Relaxed structures: C2/m CuAl(11-2) on Imma Zn2SnO4(100) [spinel (110)]

1 cell of CuAl(11-2) on 1 of Zn2SnO4(100), with [1-10] along [010]; the film is strained by +1.5% and −1.1% in the plane and +0.1% along its normal. The learned potential PET-MAD placed the film on the substrate, for up to three pairs of terminations. DFT then relaxed up to 6 Å on each side of the interface, with the rest of the substrate held and the rest of the film rigid, and the same atoms of each slab alone.

The interface (25 Al, 25 Cu, 64 O, 16 Sn and 32 Zn atoms), relaxed in r2SCAN+rVV10:
162
Lattice="6.236 0 0 0 8.6596 0 0 0 50.4" pbc="T T F"
O 4.678 8.449 7.052
O 1.559 8.485 7.095
Zn 4.679 6.546 7.257
Sn 0.044 0.073 8.33
Sn 3.076 0.074 8.328
O 3.232 6.504 8.475
O 6.124 6.5 8.475
O 0.079 2.069 8.562
O 3.04 2.07 8.561
Zn 1.561 5.753 8.843
Zn 4.679 2.835 8.922
O 1.56 8.603 9.849
O 4.678 8.624 9.806
Zn 1.561 2.143 9.916
O 1.56 4.321 10.133
O 4.676 4.372 10.133
Zn 4.676 6.604 10.079
Zn 4.676 1.171 11.445
O 0.1 2.283 11.508
O 3.015 2.283 11.508
Sn 3.12 4.318 11.526
Sn 6.234 4.318 11.525
O 3.209 6.367 11.51
O 6.143 6.367 11.509
Zn 1.559 7.493 11.48
O 1.559 4.324 12.908
O 4.677 4.335 12.908
Zn 1.559 2.165 13.005
Zn 4.677 6.495 13.005
O 1.559 0.006 13.102
O 4.677 8.654 13.102
Sn 0 0 14.501
Sn 3.118 0 14.501
O 0.106 2.038 14.501
O 3.013 2.038 14.501
Zn 4.677 3.108 14.501
Zn 1.559 5.552 14.501
O 3.224 6.622 14.501
O 6.13 6.622 14.501
O 1.559 0.006 15.9
O 4.677 8.654 15.9
Zn 1.559 2.165 15.997
Zn 4.677 6.495 15.997
O 1.559 4.324 16.094
O 4.677 4.335 16.094
Zn 4.677 1.222 17.493
O 0.106 2.292 17.493
O 3.013 2.292 17.493
Sn 0 4.33 17.493
Sn 3.118 4.33 17.493
O 3.224 6.368 17.493
O 6.13 6.368 17.493
Zn 1.559 7.438 17.493
O 1.559 4.324 18.893
O 4.677 4.335 18.893
Zn 1.559 2.165 18.989
Zn 4.677 6.495 18.989
O 1.559 0.006 19.086
O 4.677 8.654 19.086
Sn 0 0 20.486
Sn 3.118 0 20.486
O 0.106 2.038 20.486
O 3.013 2.038 20.486
Zn 4.677 3.108 20.486
Zn 1.559 5.552 20.486
O 3.224 6.622 20.486
O 6.13 6.622 20.486
O 1.559 0.006 21.885
O 4.677 8.654 21.885
Zn 1.559 2.165 21.982
Zn 4.677 6.495 21.982
O 1.559 4.324 22.079
O 4.677 4.335 22.079
Zn 4.677 1.222 23.478
O 0.106 2.292 23.478
O 3.013 2.292 23.478
Sn 0 4.33 23.478
Sn 3.118 4.33 23.478
O 3.224 6.368 23.478
O 6.13 6.368 23.478
Zn 1.559 7.438 23.478
O 1.559 4.324 24.877
O 4.677 4.335 24.877
Zn 1.559 2.165 24.974
Zn 4.677 6.495 24.974
O 1.559 0.006 25.071
O 4.677 8.654 25.071
O 3.037 2.043 26.434
O 3.231 6.627 26.443
Sn 3.127 0.002 26.462
O 0.109 2.025 26.451
Zn 4.703 3.112 26.462
Zn 1.57 5.576 26.457
O 6.117 6.61 26.547
Sn 0.004 8.647 26.472
O 1.573 8.655 27.844
Zn 1.567 2.205 27.88
O 4.687 8.638 27.874
O 1.564 4.339 28.044
Zn 4.663 6.519 28.021
O 4.786 4.347 28.067
O 3.033 2.239 29.342
O 0.174 2.259 29.433
Sn 3.172 4.27 29.4
O 3.257 6.273 29.371
Zn 4.706 1.152 29.527
Sn 0.075 4.33 29.475
Zn 1.764 7.529 29.514
O 0.037 6.398 29.811
Zn 1.58 1.383 30.637
O 1.659 4.231 30.81
O 4.717 4.174 30.801
Al 5.939 7.056 31.498
Al 3.086 8.033 31.719
Cu 5.078 0.71 31.896
Al 5.091 3.174 32.264
Cu 3.907 5.709 32.347
Al 1.683 4.059 32.595
Cu 2.961 1.78 32.735
Al 0.851 0.516 33.1
Cu 1.689 6.619 33.158
Cu 5.945 5.159 33.612
Cu 3.8 3.863 34.187
Al 4.681 1.183 34.333
Al 3.918 6.321 34.651
Cu 2.575 8.508 34.707
Al 2.084 2.375 34.934
Cu 1.676 4.903 35.119
Al 0.368 7.062 35.198
Al 5.805 3.478 35.581
Cu 0.392 0.912 35.697
Cu 4.595 8.133 36.215
Cu 2.564 6.764 36.719
Al 3.352 4.197 36.772
Al 2.574 0.604 37.183
Cu 1.244 2.776 37.303
Al 0.817 5.302 37.468
Cu 0.388 7.826 37.63
Al 5.294 1.338 37.754
Al 4.519 6.424 38.144
Cu 5.302 3.864 38.178
Cu 3.282 2.455 38.693
Cu 1.246 1.037 39.227
Al 2.046 7.133 39.306
Al 1.286 3.556 39.713
Cu 6.17 5.726 39.805
Al 5.791 8.229 40.02
Cu 5.32 2.132 40.111
Al 3.971 4.281 40.26
Al 3.251 0.702 40.574
Cu 3.997 6.807 40.668
Cu 1.942 5.48 41.27
Cu 6.184 3.998 41.742
Al 0.732 1.468 41.764
Cu 4.889 0.044 42.304
Al 6.053 6.426 42.334
Cu 4.056 5.011 42.595
Al 4.602 2.501 42.668
Al 2.151 3.502 42.734
Al 2.862 7.224 42.881
Cu 2.744 1.067 43.026
Cu 0.798 8.327 43.383

The strained slab of C2/m CuAl(11-2) alone (25 Al and 25 Cu atoms), relaxed in r2SCAN+rVV10:
50
Lattice="6.236 0 0 0 8.6596 0 0 0 25.6" pbc="T T F"
Cu 5.125 0.806 7.055
Al 3.238 8.054 7.323
Al 5.285 3.208 7.359
Al 5.766 7.128 7.376
Cu 3.809 5.489 7.475
Cu 3.076 1.927 7.731
Al 1.745 4.014 7.803
Al 0.981 0.706 8.146
Cu 1.722 6.528 8.31
Cu 5.951 5.119 8.772
Cu 3.899 3.804 9.395
Al 4.671 1.155 9.478
Al 3.93 6.317 9.784
Cu 2.562 8.434 9.913
Al 2.169 2.321 10.066
Cu 1.73 4.852 10.279
Al 0.397 7.032 10.345
Al 5.875 3.419 10.735
Cu 0.424 0.88 10.812
Cu 4.64 8.104 11.383
Al 3.414 4.161 11.934
Cu 2.615 6.713 11.889
Al 2.631 0.562 12.328
Cu 1.3 2.735 12.448
Al 0.873 5.26 12.613
Cu 0.445 7.785 12.775
Al 5.351 1.297 12.899
Cu 5.358 3.823 13.323
Al 4.575 6.383 13.289
Cu 3.338 2.413 13.838
Cu 1.302 0.996 14.372
Al 2.103 7.091 14.451
Al 1.342 3.514 14.858
Cu 6.226 5.684 14.95
Al 5.847 8.187 15.165
Cu 5.376 2.09 15.256
Al 4.027 4.24 15.405
Al 3.307 0.66 15.719
Cu 4.054 6.766 15.813
Cu 1.998 5.439 16.415
Al 0.788 1.426 16.909
Cu 0.004 3.957 16.887
Cu 4.945 0.003 17.449
Al 6.109 6.384 17.478
Cu 4.112 4.969 17.74
Al 4.658 2.46 17.813
Al 2.207 3.461 17.879
Al 2.918 7.182 18.026
Cu 2.801 1.026 18.171
Cu 0.854 8.286 18.528

The interface (25 Al, 25 Cu, 64 O, 16 Sn and 32 Zn atoms), relaxed in r2SCAN+rVV10:
162
Lattice="6.236 0 0 0 8.6596 0 0 0 50.4" pbc="T T F"
O 4.678 8.449 7.214
O 1.559 8.485 7.257
Zn 4.679 6.546 7.419
Sn 0.044 0.073 8.493
Sn 3.076 0.074 8.491
O 3.232 6.504 8.637
O 6.124 6.5 8.638
O 0.079 2.069 8.724
O 3.04 2.07 8.724
Zn 1.561 5.753 9.006
Zn 4.679 2.835 9.084
O 1.56 8.603 10.012
O 4.678 8.624 9.969
Zn 1.561 2.143 10.078
Zn 4.676 6.604 10.241
O 1.56 4.321 10.296
O 4.676 4.372 10.296
Zn 4.676 1.171 11.608
Zn 1.559 7.493 11.642
O 0.1 2.283 11.67
O 3.015 2.283 11.671
Sn 3.12 4.318 11.689
Sn 6.234 4.318 11.688
O 3.209 6.367 11.672
O 6.143 6.367 11.671
O 1.559 4.324 13.071
O 4.677 4.335 13.071
Zn 1.559 2.165 13.168
Zn 4.677 6.495 13.168
O 1.559 0.006 13.265
O 4.677 8.654 13.265
Sn 0 0 14.664
Sn 3.118 0 14.664
O 0.106 2.038 14.664
O 3.013 2.038 14.664
Zn 4.677 3.108 14.664
Zn 1.559 5.552 14.664
O 3.224 6.622 14.664
O 6.13 6.622 14.664
O 1.559 0.006 16.063
O 4.677 8.654 16.063
Zn 1.559 2.165 16.16
Zn 4.677 6.495 16.16
O 1.559 4.324 16.257
O 4.677 4.335 16.257
Zn 4.677 1.222 17.656
O 0.106 2.292 17.656
O 3.013 2.292 17.656
Sn 0 4.33 17.656
Sn 3.118 4.33 17.656
O 3.224 6.368 17.656
O 6.13 6.368 17.656
Zn 1.559 7.438 17.656
O 1.559 4.324 19.055
O 4.677 4.335 19.055
O 1.559 0.006 19.249
Zn 1.559 2.165 19.152
Zn 4.677 6.495 19.152
O 4.677 8.654 19.249
Sn 0 0 20.648
Sn 3.118 0 20.648
O 0.106 2.038 20.648
O 3.013 2.038 20.648
Zn 4.677 3.108 20.648
Zn 1.559 5.552 20.648
O 3.224 6.622 20.648
O 6.13 6.622 20.648
O 1.559 0.006 22.047
O 4.677 8.654 22.047
Zn 1.559 2.165 22.144
Zn 4.677 6.495 22.144
O 1.559 4.324 22.241
O 4.677 4.335 22.241
Zn 4.677 1.222 23.64
O 0.106 2.292 23.64
O 3.013 2.292 23.64
Sn 0 4.33 23.64
Sn 3.118 4.33 23.64
O 3.224 6.368 23.64
O 6.13 6.368 23.64
Zn 1.559 7.438 23.64
O 1.559 4.324 25.039
O 4.677 4.335 25.039
Zn 1.559 2.165 25.136
Zn 4.677 6.495 25.136
O 1.559 0.006 25.233
O 4.677 8.654 25.233
Sn 3.121 0.004 26.631
O 0.092 2.028 26.592
O 3.019 2.043 26.599
Zn 4.68 3.108 26.602
Zn 1.556 5.606 26.583
O 6.114 6.628 26.642
Sn 0.002 8.649 26.634
O 3.237 6.633 26.677
O 1.569 0.006 28.04
O 4.677 0.023 28.029
Zn 1.537 2.234 28
O 1.548 4.348 28.156
O 4.686 4.363 28.171
Zn 4.673 6.593 28.254
O 2.962 2.244 29.53
O 0.122 2.303 29.533
Sn 3.115 4.305 29.509
Sn 6.234 4.373 29.567
O 6.161 6.425 29.629
Zn 4.683 1.187 29.701
Zn 1.621 7.426 29.685
O 3.256 6.343 29.75
Zn 1.489 1.371 30.676
O 4.664 4.096 30.842
O 1.568 4.434 30.89
Cu 5.772 8.001 31.212
Cu 3.694 6.694 31.889
Al 3.833 0.524 32.227
Al 1.79 5.212 32.487
Cu 1.612 7.879 32.53
Al 4.405 4.261 32.563
Cu 2.344 2.576 32.707
Al 0.227 1.233 32.978
Al 5.743 6.529 33.309
Cu 0.304 3.689 33.644
Cu 4.483 2.262 33.985
Al 3.187 6.992 34.348
Cu 2.483 0.855 34.487
Al 2.479 3.434 34.962
Cu 1.104 5.605 35.078
Al 0.733 8.107 35.176
Cu 0.268 1.95 35.457
Al 5.141 4.148 35.56
Cu 5.141 6.709 35.847
Al 4.4 0.548 35.894
Cu 3.163 5.291 36.47
Cu 1.155 3.849 37.041
Al 1.937 1.286 37.075
Al 1.161 6.369 37.468
Cu 6.067 8.542 37.589
Al 5.64 2.408 37.753
Cu 5.211 4.932 37.916
Al 3.881 7.104 38.04
Al 3.106 3.53 38.429
Cu 3.897 0.963 38.46
Cu 1.873 8.227 38.979
Cu 6.064 6.805 39.514
Al 0.625 4.247 39.61
Al 6.112 0.647 40.013
Cu 4.766 2.824 40.062
Al 4.35 5.348 40.274
Cu 3.942 7.894 40.431
Al 2.575 1.368 40.563
Al 1.846 6.506 40.829
Cu 2.599 3.889 40.935
Cu 0.536 2.572 41.573
Cu 4.774 1.141 42.029
Al 5.539 6.993 42.151
Al 4.73 3.638 42.531
Cu 3.428 5.761 42.593
Cu 2.669 2.199 42.872
Al 1.178 4.527 42.904
Al 0.743 0.555 42.962
Al 3.243 8.279 42.976
Cu 1.361 6.89 43.3

The strained slab of C2/m CuAl(11-2) alone (25 Al and 25 Cu atoms), relaxed in r2SCAN+rVV10:
50
Lattice="6.236 0 0 0 8.6596 0 0 0 25.6" pbc="T T F"
Cu 5.619 8.106 7.048
Cu 3.681 6.708 7.399
Al 3.548 0.555 7.494
Al 4.313 4.268 7.637
Al 1.83 5.256 7.712
Cu 2.388 2.771 7.827
Al 0.395 1.332 8.101
Cu 1.546 7.727 8.089
Al 5.723 6.298 8.639
Cu 0.254 3.766 8.679
Cu 4.492 2.294 9.138
Cu 2.456 0.962 9.755
Al 3.195 7.048 9.829
Al 2.477 3.483 10.172
Cu 1.127 5.617 10.33
Al 0.669 8.18 10.411
Cu 0.27 2.038 10.614
Al 5.157 4.199 10.729
Al 4.407 0.618 11.125
Cu 5.184 6.719 11.189
Cu 3.173 5.29 11.757
Al 1.938 1.321 12.306
Cu 1.156 3.885 12.273
Al 1.162 6.405 12.7
Cu 6.068 8.578 12.821
Al 5.641 2.444 12.985
Cu 5.212 4.968 13.148
Al 3.882 7.14 13.272
Cu 3.898 0.999 13.692
Al 3.107 3.566 13.662
Cu 1.874 8.263 14.211
Cu 6.065 6.841 14.746
Al 0.626 4.284 14.842
Al 6.113 0.683 15.245
Cu 4.767 2.86 15.294
Al 4.351 5.384 15.507
Cu 3.943 7.93 15.663
Al 2.576 1.404 15.795
Al 1.847 6.542 16.061
Cu 2.6 3.925 16.167
Cu 0.537 2.608 16.805
Cu 4.775 1.177 17.261
Al 5.54 7.029 17.383
Al 4.731 3.674 17.763
Cu 3.429 5.797 17.825
Cu 2.67 2.235 18.104
Al 1.179 4.563 18.136
Al 0.744 0.591 18.194
Al 3.244 8.315 18.208
Cu 1.362 6.926 18.532

The interface (25 Al, 25 Cu, 64 O, 16 Sn and 32 Zn atoms), relaxed in r2SCAN+rVV10:
162
Lattice="6.236 0 0 0 8.6596 0 0 0 50.4" pbc="T T F"
O 4.678 8.449 7.195
O 1.559 8.485 7.238
Zn 4.679 6.546 7.399
Sn 0.044 0.073 8.473
Sn 3.076 0.074 8.471
O 3.232 6.504 8.617
O 6.124 6.5 8.618
O 0.079 2.069 8.704
O 3.04 2.07 8.704
Zn 1.561 5.753 8.986
Zn 4.679 2.835 9.064
O 4.678 8.624 9.948
O 1.56 8.603 9.992
Zn 1.561 2.143 10.058
Zn 4.676 6.604 10.221
O 1.56 4.321 10.276
O 4.676 4.372 10.276
Zn 4.676 1.171 11.588
Zn 1.559 7.493 11.623
O 0.1 2.283 11.65
O 3.015 2.283 11.651
Sn 3.12 4.318 11.669
Sn 6.234 4.318 11.668
O 3.209 6.367 11.652
O 6.143 6.367 11.651
Zn 1.559 2.165 13.148
O 1.559 4.324 13.051
O 4.677 4.335 13.051
Zn 4.677 6.495 13.148
O 1.559 0.006 13.245
O 4.677 8.654 13.245
Sn 0 0 14.644
Sn 3.118 0 14.644
O 0.106 2.038 14.644
O 3.013 2.038 14.644
Zn 4.677 3.108 14.644
Zn 1.559 5.552 14.644
O 3.224 6.622 14.644
O 6.13 6.622 14.644
O 1.559 0.006 16.043
O 4.677 8.654 16.043
Zn 1.559 2.165 16.14
Zn 4.677 6.495 16.14
O 1.559 4.324 16.237
O 4.677 4.335 16.237
Zn 4.677 1.222 17.636
O 0.106 2.292 17.636
O 3.013 2.292 17.636
Sn 0 4.33 17.636
Sn 3.118 4.33 17.636
O 3.224 6.368 17.636
O 6.13 6.368 17.636
Zn 1.559 7.438 17.636
O 1.559 4.324 19.035
O 4.677 4.335 19.035
Zn 1.559 2.165 19.132
Zn 4.677 6.495 19.132
O 1.559 0.006 19.229
O 4.677 8.654 19.229
Sn 0 0 20.628
Sn 3.118 0 20.628
O 0.106 2.038 20.628
O 3.013 2.038 20.628
Zn 4.677 3.108 20.628
Zn 1.559 5.552 20.628
O 3.224 6.622 20.628
O 6.13 6.622 20.628
O 1.559 0.006 22.027
O 4.677 8.654 22.027
Zn 1.559 2.165 22.124
Zn 4.677 6.495 22.124
O 1.559 4.324 22.221
O 4.677 4.335 22.221
Zn 4.677 1.222 23.62
O 0.106 2.292 23.62
O 3.013 2.292 23.62
Sn 0 4.33 23.62
Sn 3.118 4.33 23.62
O 3.224 6.368 23.62
O 6.13 6.368 23.62
Zn 1.559 7.438 23.62
O 1.559 4.324 25.02
O 4.677 4.335 25.02
Zn 1.559 2.165 25.116
Zn 4.677 6.495 25.116
O 1.559 0.006 25.213
O 4.677 8.654 25.213
O 0.086 2.039 26.552
O 3.036 2.038 26.55
Zn 4.678 3.124 26.604
Zn 1.561 5.591 26.584
O 3.232 6.622 26.617
O 6.122 6.622 26.63
Sn 0.001 8.657 26.626
Sn 3.116 8.654 26.619
Zn 1.558 2.337 27.884
O 1.56 0.003 28.019
O 4.673 8.64 28.025
Zn 4.683 6.502 28.138
O 1.558 4.372 28.194
O 4.686 4.362 28.189
O 0.057 2.24 29.422
O 3.015 2.282 29.414
Sn 3.138 4.31 29.608
Sn 6.228 4.316 29.575
O 3.276 6.325 29.647
Zn 4.612 1.123 29.71
O 6.12 6.374 29.706
Zn 1.613 7.405 29.729
Zn 1.53 1.355 30.347
O 4.702 3.974 30.943
O 1.552 4.279 30.91
Cu 4.68 7.146 31.067
Cu 2.59 8.563 31.805
Cu 0.554 1.419 32.539
Al 4.889 2.976 32.473
Al 1.294 3.857 32.619
Al 0.557 7.549 32.676
Cu 4.672 0.306 32.927
Cu 5.431 5.445 32.967
Al 3.33 6.734 33.216
Al 2.646 1.72 33.647
Cu 3.38 4.259 33.878
Cu 1.304 5.705 34.269
Al 0.016 0.957 34.864
Cu 5.515 7.095 34.861
Al 5.538 4.547 35.229
Cu 4.192 2.412 35.434
Al 3.754 8.553 35.436
Cu 3.33 6.036 35.714
Al 1.988 3.843 35.833
Cu 2.014 1.316 36.243
Al 1.235 7.439 36.207
Cu 0.002 2.731 36.79
Cu 4.223 4.156 37.355
Al 5.005 6.719 37.389
Al 4.23 1.636 37.783
Cu 2.899 8.123 37.904
Al 2.473 5.597 38.068
Cu 2.044 3.073 38.23
Al 0.714 0.901 38.355
Al 6.162 4.497 38.724
Cu 0.726 7.046 38.772
Cu 4.938 8.444 39.26
Cu 2.889 1.216 39.835
Al 3.721 3.709 39.936
Al 2.932 7.371 40.322
Cu 1.603 5.182 40.357
Al 1.104 2.646 40.55
Cu 0.77 0.119 40.743
Al 5.634 6.675 40.882
Cu 5.695 4.198 41.292
Al 4.771 1.07 41.401
Cu 3.596 5.42 41.864
Cu 1.597 6.86 42.347
Al 2.321 1.022 42.518
Cu 0.162 2.216 42.823
Al 1.533 4.347 42.839
Al 4.063 3.232 42.883
Al 3.829 7.532 43.119
Cu 5.733 5.894 43.216
Al 0.032 8.424 43.324

The strained slab of C2/m CuAl(11-2) alone (25 Al and 25 Cu atoms), relaxed in r2SCAN+rVV10:
50
Lattice="6.236 0 0 0 8.6596 0 0 0 25.6" pbc="T T F"
Cu 4.719 7.316 6.851
Cu 2.593 8.624 7.385
Cu 0.556 1.296 7.852
Al 0.597 7.431 7.974
Al 1.149 3.792 8.072
Al 4.927 2.792 8.181
Cu 5.432 5.313 8.194
Cu 4.646 0.342 8.599
Al 3.314 6.684 8.648
Al 2.557 1.726 9.097
Cu 3.316 4.243 9.156
Cu 1.289 5.694 9.67
Cu 5.514 7.075 10.195
Al 0.053 0.981 10.294
Al 5.51 4.547 10.59
Cu 4.196 2.403 10.797
Al 3.741 8.512 10.889
Cu 3.33 5.984 11.107
Al 1.979 3.818 11.202
Al 1.222 7.41 11.605
Cu 2.017 1.31 11.67
Cu 6.232 2.737 12.214
Cu 4.221 4.14 12.746
Al 5.003 6.703 12.78
Al 4.227 1.62 13.174
Cu 2.897 8.107 13.294
Al 2.47 5.581 13.459
Cu 2.041 3.057 13.621
Al 0.711 0.885 13.745
Al 6.16 4.481 14.115
Cu 0.723 7.03 14.162
Cu 4.935 8.428 14.651
Cu 2.886 1.2 15.226
Al 3.718 3.693 15.326
Cu 1.601 5.166 15.747
Al 2.93 7.355 15.713
Al 1.102 2.63 15.941
Cu 0.768 0.103 16.134
Al 5.632 6.659 16.273
Cu 5.692 4.182 16.683
Al 4.768 1.054 16.791
Cu 3.593 5.404 17.255
Cu 1.594 6.844 17.737
Al 2.318 1.006 17.909
Cu 0.159 2.2 18.213
Al 1.53 4.332 18.229
Al 4.06 3.216 18.274
Al 3.826 7.516 18.51
Cu 5.73 5.878 18.606
Al 0.029 8.408 18.714
